Relaxed crystal structures

OsSiTe (P21/c), relaxed in r2SCAN+rVV10:
{"group": "P2_1/c", "cell": {"a": 6.426, "b": 6.408, "c": 6.405, "beta": 122.54}, "sites": [["Os", "4e", 0.2616, 0.0072, 0.2461], ["Si", "4e", 0.3537, 0.339, 0.1434], ["Te", "4e", 0.1648, 0.6176, 0.315]]}

MnNbTe (F-43m), relaxed in r2SCAN+rVV10:
{"group": "F-43m", "cell": {"a": 5.936}, "sites": [["Nb", "4a", 0, 0, 0], ["Te", "4b", 0.5, 0.5, 0.5], ["Mn", "4c", 0.25, 0.25, 0.25]]}

MnTaTe (F-43m), relaxed in r2SCAN+rVV10:
{"group": "F-43m", "cell": {"a": 5.923}, "sites": [["Ta", "4a", 0, 0, 0], ["Te", "4b", 0.5, 0.5, 0.5], ["Mn", "4c", 0.25, 0.25, 0.25]]}

MnRhZr2Te2 (P-4m2), relaxed in r2SCAN+rVV10:
{"group": "P-4m2", "cell": {"a": 4.355, "c": 6.238}, "sites": [["Mn", "1a", 0, 0, 0], ["Rh", "1c", 0.5, 0.5, 0.5], ["Zr", "2g", 0, 0.5, 0.2476], ["Te", "2g", 0, 0.5, 0.7685]]}

VTcTe (F-43m), relaxed in r2SCAN+rVV10:
{"group": "F-43m", "cell": {"a": 6.035}, "sites": [["V", "4a", 0, 0, 0], ["Te", "4b", 0.5, 0.5, 0.5], ["Tc", "4c", 0.25, 0.25, 0.25]]}
